Relaxed structures from a DFT study of SiClOC(CH3)(CHC(CH3)(O)) adsorbed on Co/Si-terminated CoSi(100)

They can include metastable forms and reference structures, such as a clean host or a free molecule. Learned potentials proposed many of the starting structures, and made any amorphous part.

A slab (C5ClCo48H7O2Si49), relaxed in rev-vdW-DF2 with the first 48 atoms held:
112
Lattice="12.4992 0 0 -3.1248 9.3744 0 0 0 25" pbc="T T F"
Co 0 2.219 6
Co 6.25 2.219 6
Co 3.125 5.344 6
Co 9.374 5.344 6
Co 0 8.469 6
Co 6.25 8.469 6
Si 0.983 0 6.055
Si 7.232 0 6.055
Si 4.107 3.125 6.055
Si 10.357 3.125 6.055
Si 0.983 6.25 6.055
Si 7.232 6.25 6.055
Si 4.687 0.58 6.874
Si 10.937 0.58 6.874
Co 2.468 1.562 6.929
Co 8.718 1.562 6.929
Si 1.562 3.704 6.874
Si 7.812 3.704 6.874
Co -0.657 4.687 6.929
Co 5.593 4.687 6.929
Si -1.562 6.829 6.874
Si 4.687 6.829 6.874
Co 2.468 7.812 6.929
Co 8.718 7.812 6.929
Co 4.687 2.468 8.21
Co 10.937 2.468 8.21
Co 1.562 5.593 8.21
Co 7.812 5.593 8.21
Co -1.562 8.718 8.21
Co 4.687 8.718 8.21
Si 0.58 1.562 8.264
Si 6.829 1.562 8.264
Si 3.704 4.687 8.264
Si 9.954 4.687 8.264
Si 0.58 7.812 8.264
Si 6.829 7.812 8.264
Co 5.344 0 9.139
Co 11.594 0 9.139
Si 3.125 0.983 9.084
Si 9.374 0.983 9.084
Co 2.219 3.125 9.139
Co 8.469 3.125 9.139
Si 0 4.107 9.084
Si 6.25 4.107 9.084
Co -0.906 6.25 9.139
Co 5.344 6.25 9.139
Si 3.125 7.232 9.084
Si 9.374 7.232 9.084
Co 0.019 2.238 10.424
Co 6.257 2.215 10.421
Co 3.138 5.338 10.422
Co 9.384 5.343 10.422
Co 0.008 8.46 10.429
Co 6.263 8.47 10.428
Si 0.987 0.01 10.473
Si 7.231 -0.001 10.495
Si 4.107 3.118 10.502
Si 10.361 3.137 10.48
Si 0.984 6.245 10.505
Si 7.229 6.253 10.492
Si 4.687 0.558 11.313
Si 10.948 0.574 11.316
Co 8.729 1.538 11.303
Si 1.59 3.704 11.29
Si 7.814 3.686 11.299
Co 5.613 4.66 11.315
Si -1.539 6.797 11.299
Si 4.699 6.82 11.298
Co 2.493 7.778 11.304
Co 8.712 7.82 11.308
Co 2.503 1.507 11.354
Co -0.644 4.686 11.375
Co 4.753 2.483 12.611
Co 10.972 2.491 12.569
Co 1.592 5.595 12.629
Co 7.847 5.602 12.612
Co -1.536 8.652 12.591
Co 4.75 8.742 12.616
Si 0.593 1.621 12.731
Si 9.977 4.654 12.783
Si 0.62 7.777 12.843
Si 6.87 1.547 12.857
Si 3.739 4.686 12.864
Si 6.873 7.821 12.88
Co 2.241 3.098 13.359
Co 8.468 3.077 13.421
Co 5.348 6.206 13.399
Si 9.39 7.149 13.376
Co 2.223 9.311 13.398
Si 9.474 0.965 13.451
Si 6.345 4.059 13.475
Si 3.227 7.191 13.451
Co 8.522 9.328 13.503
Si 3.278 1.024 13.633
Si 0.137 4.021 13.608
Co -0.925 6.203 13.598
Si -1.458 9.087 14.763
O -0.423 3.649 15.271
H 9.333 3.234 15.53
C -0.435 6.721 15.509
C -1.528 5.756 15.585
Cl -0.113 0.365 15.804
C -1.413 4.362 15.764
H 1.647 7.17 15.813
H 1.269 5.429 15.925
H 10.022 6.173 15.939
O -0.857 8.014 15.888
C 0.899 6.436 16.15
C 9.992 3.583 16.381
H 10.374 2.669 16.854
H 9.371 4.169 17.069
H 0.789 6.548 17.243

A slab (C5ClCo48H7O2Si49), relaxed in rev-vdW-DF2 with the first 48 atoms held:
112
Lattice="12.4992 0 0 -3.1248 9.3744 0 0 0 25" pbc="T T F"
Co 0 2.219 6
Co 6.25 2.219 6
Co 3.125 5.344 6
Co 9.374 5.344 6
Co 0 8.469 6
Co 6.25 8.469 6
Si 0.983 0 6.055
Si 7.232 0 6.055
Si 4.107 3.125 6.055
Si 10.357 3.125 6.055
Si 0.983 6.25 6.055
Si 7.232 6.25 6.055
Si 4.687 0.58 6.874
Si 10.937 0.58 6.874
Co 2.468 1.562 6.929
Co 8.718 1.562 6.929
Si 1.562 3.704 6.874
Si 7.812 3.704 6.874
Co -0.657 4.687 6.929
Co 5.593 4.687 6.929
Si -1.562 6.829 6.874
Si 4.687 6.829 6.874
Co 2.468 7.812 6.929
Co 8.718 7.812 6.929
Co 4.687 2.468 8.21
Co 10.937 2.468 8.21
Co 1.562 5.593 8.21
Co 7.812 5.593 8.21
Co -1.562 8.718 8.21
Co 4.687 8.718 8.21
Si 0.58 1.562 8.264
Si 6.829 1.562 8.264
Si 3.704 4.687 8.264
Si 9.954 4.687 8.264
Si 0.58 7.812 8.264
Si 6.829 7.812 8.264
Co 5.344 0 9.139
Co 11.594 0 9.139
Si 3.125 0.983 9.084
Si 9.374 0.983 9.084
Co 2.219 3.125 9.139
Co 8.469 3.125 9.139
Si 0 4.107 9.084
Si 6.25 4.107 9.084
Co -0.906 6.25 9.139
Co 5.344 6.25 9.139
Si 3.125 7.232 9.084
Si 9.374 7.232 9.084
Co 0.013 2.221 10.416
Co 6.271 2.216 10.421
Co 3.122 5.333 10.435
Co 9.391 5.349 10.431
Co 0.015 8.476 10.42
Co 6.257 8.465 10.421
Si 0.984 0.004 10.475
Si 4.112 3.133 10.485
Si 10.357 3.138 10.486
Si 0.981 6.237 10.498
Si 7.232 6.253 10.496
Si 4.109 9.365 10.498
Si 4.723 0.575 11.281
Si 10.937 0.565 11.293
Co 8.734 1.541 11.308
Co 2.481 1.565 11.331
Si 1.577 3.661 11.317
Si 7.826 3.702 11.3
Co -0.661 4.681 11.343
Co 5.614 4.661 11.298
Si -1.556 6.825 11.321
Si 4.682 6.809 11.313
Co 8.729 7.797 11.306
Co 2.499 7.75 11.367
Co 4.749 2.492 12.585
Co 10.975 2.48 12.581
Co 1.544 5.466 12.646
Co 7.875 5.628 12.617
Co 4.743 8.736 12.613
Co -1.527 8.765 12.586
Si 0.595 7.844 12.708
Si 0.607 1.554 12.773
Si 6.87 1.557 12.866
Si 3.733 4.655 12.856
Si 10.001 4.709 12.888
Si 6.866 7.805 12.86
Si 3.255 0.907 13.427
Co 8.476 3.088 13.403
Si 6.357 4.078 13.447
Co 5.341 6.192 13.399
Co 2.213 9.35 13.372
Co 8.46 9.348 13.426
Si 9.46 0.946 13.455
Co -0.876 6.257 13.487
Si 9.464 7.239 13.463
Co 2.297 2.994 13.619
Si -0.021 4.016 13.558
Si 3.275 7.274 13.652
Si 1.612 6.03 14.783
O -0.355 3.526 15.251
H 11.809 0.785 15.434
C 2.663 3.664 15.523
C 1.786 2.507 15.616
C 0.382 2.557 15.756
H 4.7 4.323 15.794
Cl -0.131 6.78 15.805
H 4.486 2.554 15.915
O 2.103 4.899 15.896
H 2.247 1.593 16.004
C 4.029 3.525 16.148
C -0.37 1.422 16.322
H 11.192 1.753 16.787
H 0.221 0.788 16.992
H 3.93 3.635 17.242

A slab (C5ClCo48H7O2Si49), relaxed in rev-vdW-DF2 with the first 48 atoms held:
112
Lattice="12.4992 0 0 -3.1248 9.3744 0 0 0 25" pbc="T T F"
Co 0 2.219 6
Co 6.25 2.219 6
Co 3.125 5.344 6
Co 9.374 5.344 6
Co 0 8.469 6
Co 6.25 8.469 6
Si 0.983 0 6.055
Si 7.232 0 6.055
Si 4.107 3.125 6.055
Si 10.357 3.125 6.055
Si 0.983 6.25 6.055
Si 7.232 6.25 6.055
Si 4.687 0.58 6.874
Si 10.937 0.58 6.874
Co 2.468 1.562 6.929
Co 8.718 1.562 6.929
Si 1.562 3.704 6.874
Si 7.812 3.704 6.874
Co -0.657 4.687 6.929
Co 5.593 4.687 6.929
Si -1.562 6.829 6.874
Si 4.687 6.829 6.874
Co 2.468 7.812 6.929
Co 8.718 7.812 6.929
Co 4.687 2.468 8.21
Co 10.937 2.468 8.21
Co 1.562 5.593 8.21
Co 7.812 5.593 8.21
Co -1.562 8.718 8.21
Co 4.687 8.718 8.21
Si 0.58 1.562 8.264
Si 6.829 1.562 8.264
Si 3.704 4.687 8.264
Si 9.954 4.687 8.264
Si 0.58 7.812 8.264
Si 6.829 7.812 8.264
Co 5.344 0 9.139
Co 11.594 0 9.139
Si 3.125 0.983 9.084
Si 9.374 0.983 9.084
Co 2.219 3.125 9.139
Co 8.469 3.125 9.139
Si 0 4.107 9.084
Si 6.25 4.107 9.084
Co -0.906 6.25 9.139
Co 5.344 6.25 9.139
Si 3.125 7.232 9.084
Si 9.374 7.232 9.084
Co 0.016 2.212 10.421
Co 6.26 2.246 10.42
Co 3.135 5.348 10.426
Co 9.379 5.327 10.427
Co 0.006 8.463 10.42
Co 6.262 8.456 10.43
Si 7.237 0.006 10.466
Si 4.109 3.143 10.484
Si 10.361 3.122 10.491
Si 7.228 6.231 10.517
Si 0.976 6.251 10.491
Si -2.136 9.364 10.503
Si 4.682 0.574 11.305
Si 10.977 0.551 11.278
Co 2.484 1.529 11.324
Co 8.744 1.53 11.308
Si 1.566 3.677 11.303
Si 7.849 3.694 11.33
Co -0.647 4.648 11.321
Si -1.56 6.803 11.302
Si 4.7 6.833 11.317
Co 2.469 7.824 11.302
Co 8.742 7.756 11.31
Co 5.597 4.702 11.396
Co 4.711 2.497 12.577
Co 11 2.465 12.6
Co 1.58 5.595 12.602
Co -1.497 8.718 12.624
Co 4.75 8.758 12.622
Si 6.794 1.628 12.676
Co 7.825 5.563 12.662
Si 3.708 4.664 12.772
Si 0.63 1.533 12.881
Si 9.957 4.612 12.91
Si 6.869 7.733 12.874
Si 0.618 7.81 12.892
Si 9.55 0.855 13.395
Co 2.224 3.066 13.436
Co -0.917 6.175 13.393
Si 3.096 7.17 13.386
Co 8.491 9.284 13.375
Si 3.255 0.948 13.5
Co 8.466 2.95 13.469
Si 0.094 4.045 13.474
Si 9.474 7.154 13.461
Co 2.305 9.324 13.495
Si 6.364 4.048 13.632
Co 5.235 6.282 13.6
Si 4.126 9.185 14.8
O 5.826 3.799 15.307
H 3.065 3.296 15.406
C 5.544 6.951 15.524
Cl 8.181 1.808 15.635
C 4.584 5.857 15.591
C 4.779 4.47 15.755
H 7.576 7.62 15.798
H 3.578 6.18 15.884
O 4.97 8.194 15.869
H 7.36 5.855 15.974
C 6.9 6.833 16.168
C 3.688 3.633 16.296
H 4.08 2.708 16.737
H 3.018 4.166 16.981
H 6.785 6.975 17.256

A slab (C5ClCo48H7O2Si49), relaxed in rev-vdW-DF2 with the first 48 atoms held:
112
Lattice="12.4992 0 0 -3.1248 9.3744 0 0 0 25" pbc="T T F"
Co 0 2.219 6
Co 6.25 2.219 6
Co 3.125 5.344 6
Co 9.374 5.344 6
Co 0 8.469 6
Co 6.25 8.469 6
Si 0.983 0 6.055
Si 7.232 0 6.055
Si 4.107 3.125 6.055
Si 10.357 3.125 6.055
Si 0.983 6.25 6.055
Si 7.232 6.25 6.055
Si 4.687 0.58 6.874
Si 10.937 0.58 6.874
Co 2.468 1.562 6.929
Co 8.718 1.562 6.929
Si 1.562 3.704 6.874
Si 7.812 3.704 6.874
Co -0.657 4.687 6.929
Co 5.593 4.687 6.929
Si -1.562 6.829 6.874
Si 4.687 6.829 6.874
Co 2.468 7.812 6.929
Co 8.718 7.812 6.929
Co 4.687 2.468 8.21
Co 10.937 2.468 8.21
Co 1.562 5.593 8.21
Co 7.812 5.593 8.21
Co -1.562 8.718 8.21
Co 4.687 8.718 8.21
Si 0.58 1.562 8.264
Si 6.829 1.562 8.264
Si 3.704 4.687 8.264
Si 9.954 4.687 8.264
Si 0.58 7.812 8.264
Si 6.829 7.812 8.264
Co 5.344 0 9.139
Co 11.594 0 9.139
Si 3.125 0.983 9.084
Si 9.374 0.983 9.084
Co 2.219 3.125 9.139
Co 8.469 3.125 9.139
Si 0 4.107 9.084
Si 6.25 4.107 9.084
Co -0.906 6.25 9.139
Co 5.344 6.25 9.139
Si 3.125 7.232 9.084
Si 9.374 7.232 9.084
Co 0.009 2.214 10.423
Co 6.255 2.203 10.412
Co 9.394 5.342 10.418
Co 3.144 5.361 10.428
Co 0.019 8.475 10.432
Co 6.265 8.471 10.421
Si 0.984 0.001 10.492
Si 4.104 3.124 10.474
Si 10.356 3.127 10.497
Si 7.242 6.249 10.484
Si 0.987 6.272 10.504
Si 4.105 9.36 10.509
Si 4.691 0.577 11.334
Si 10.95 0.563 11.3
Co 8.725 1.54 11.343
Co 2.474 1.554 11.302
Si 1.555 3.705 11.298
Si 7.827 3.691 11.28
Co -0.648 4.665 11.306
Co 5.608 4.653 11.283
Si -1.553 6.818 11.303
Si 4.712 6.818 11.293
Co 8.739 7.779 11.31
Co 2.476 7.822 11.413
Co 4.726 2.509 12.591
Co 10.974 2.476 12.605
Co 1.604 5.609 12.592
Co 7.872 5.58 12.587
Co -1.517 8.747 12.606
Co 4.726 8.686 12.629
Si 6.83 1.502 12.775
Si 3.725 4.683 12.834
Si 6.875 7.774 12.849
Si 0.602 1.557 12.854
Si 9.993 4.651 12.902
Si 0.615 7.842 12.854
Co 2.194 3.097 13.42
Si 6.334 4.046 13.404
Co -0.909 6.213 13.403
Co 5.401 6.157 13.378
Co 8.472 9.311 13.402
Si 9.483 0.888 13.48
Si 3.161 0.998 13.459
Co 8.454 3.001 13.471
Si 0.08 4.09 13.473
Si 9.482 7.187 13.47
Si 3.281 7.083 13.571
Co 5.263 0.065 13.658
O 2.758 7.1 15.195
C 2.048 8.305 15.378
Si 8.251 2.712 15.523
C 6.072 0.043 15.644
H 0.181 7.271 15.633
H 4.008 9.152 15.593
H 4.488 2.995 15.974
C 5.834 1.344 16.074
C 0.789 8.028 16.159
H 3.678 1.437 16.257
O 6.92 2.108 16.348
H 0.164 8.913 16.318
C 4.574 2.021 16.483
H 1.069 7.603 17.138
Cl 9.438 3.194 17.15
H 4.62 2.219 17.567

A slab (C5ClCo48H7O2Si49), relaxed in rev-vdW-DF2 with the first 48 atoms held:
112
Lattice="12.4992 0 0 -3.1248 9.3744 0 0 0 25" pbc="T T F"
Co 0 2.219 6
Co 6.25 2.219 6
Co 3.125 5.344 6
Co 9.374 5.344 6
Co 0 8.469 6
Co 6.25 8.469 6
Si 0.983 0 6.055
Si 7.232 0 6.055
Si 4.107 3.125 6.055
Si 10.357 3.125 6.055
Si 0.983 6.25 6.055
Si 7.232 6.25 6.055
Si 4.687 0.58 6.874
Si 10.937 0.58 6.874
Co 2.468 1.562 6.929
Co 8.718 1.562 6.929
Si 1.562 3.704 6.874
Si 7.812 3.704 6.874
Co -0.657 4.687 6.929
Co 5.593 4.687 6.929
Si -1.562 6.829 6.874
Si 4.687 6.829 6.874
Co 2.468 7.812 6.929
Co 8.718 7.812 6.929
Co 4.687 2.468 8.21
Co 10.937 2.468 8.21
Co 1.562 5.593 8.21
Co 7.812 5.593 8.21
Co -1.562 8.718 8.21
Co 4.687 8.718 8.21
Si 0.58 1.562 8.264
Si 6.829 1.562 8.264
Si 3.704 4.687 8.264
Si 9.954 4.687 8.264
Si 0.58 7.812 8.264
Si 6.829 7.812 8.264
Co 5.344 0 9.139
Co 11.594 0 9.139
Si 3.125 0.983 9.084
Si 9.374 0.983 9.084
Co 2.219 3.125 9.139
Co 8.469 3.125 9.139
Si 0 4.107 9.084
Si 6.25 4.107 9.084
Co -0.906 6.25 9.139
Co 5.344 6.25 9.139
Si 3.125 7.232 9.084
Si 9.374 7.232 9.084
Co 0.011 2.247 10.42
Co 6.266 2.212 10.421
Co 3.13 5.327 10.427
Co 9.385 5.348 10.427
Co 0.012 8.456 10.43
Co 6.256 8.463 10.42
Si 0.988 0.006 10.466
Si 4.111 3.122 10.491
Si 10.358 3.144 10.485
Si 0.979 6.231 10.517
Si 7.225 6.251 10.491
Si 4.114 9.364 10.503
Si 4.727 0.551 11.278
Si 10.932 0.574 11.305
Co 2.495 1.53 11.308
Co 8.734 1.529 11.324
Si 1.6 3.694 11.33
Si 7.816 3.677 11.304
Co 5.603 4.648 11.321
Si -1.549 6.833 11.318
Si 4.69 6.803 11.302
Co 2.493 7.756 11.31
Co 8.719 7.824 11.303
Co -0.653 4.703 11.397
Co 4.751 2.465 12.599
Co 10.961 2.497 12.578
Co 7.83 5.595 12.602
Co 4.754 8.718 12.624
Co -1.499 8.758 12.622
Si 0.545 1.628 12.676
Co 1.576 5.563 12.662
Si 9.959 4.665 12.774
Si 6.88 1.533 12.881
Si 3.708 4.612 12.909
Si 0.62 7.733 12.873
Si 6.867 7.81 12.891
Si 3.301 0.855 13.394
Co 8.474 3.066 13.437
Co 5.333 6.175 13.393
Si 9.346 7.17 13.387
Co 2.242 9.284 13.375
Si 9.505 0.948 13.5
Co 2.217 2.95 13.469
Si 6.343 4.045 13.474
Si 3.225 7.154 13.461
Co 8.555 9.325 13.495
Si 0.116 4.048 13.632
Co -1.015 6.284 13.601
Si -2.123 9.187 14.8
O -0.414 3.803 15.308
H 9.323 3.297 15.411
C -0.704 6.954 15.525
Cl 1.931 1.808 15.636
C -1.662 5.858 15.595
C -1.463 4.472 15.758
H 1.325 7.629 15.798
H 9.831 6.178 15.891
O -1.28 8.195 15.871
H 1.115 5.862 15.97
C 0.653 6.838 16.167
C 9.95 3.63 16.3
H 10.347 2.702 16.734
H 9.283 4.157 16.992
H 0.54 6.977 17.256
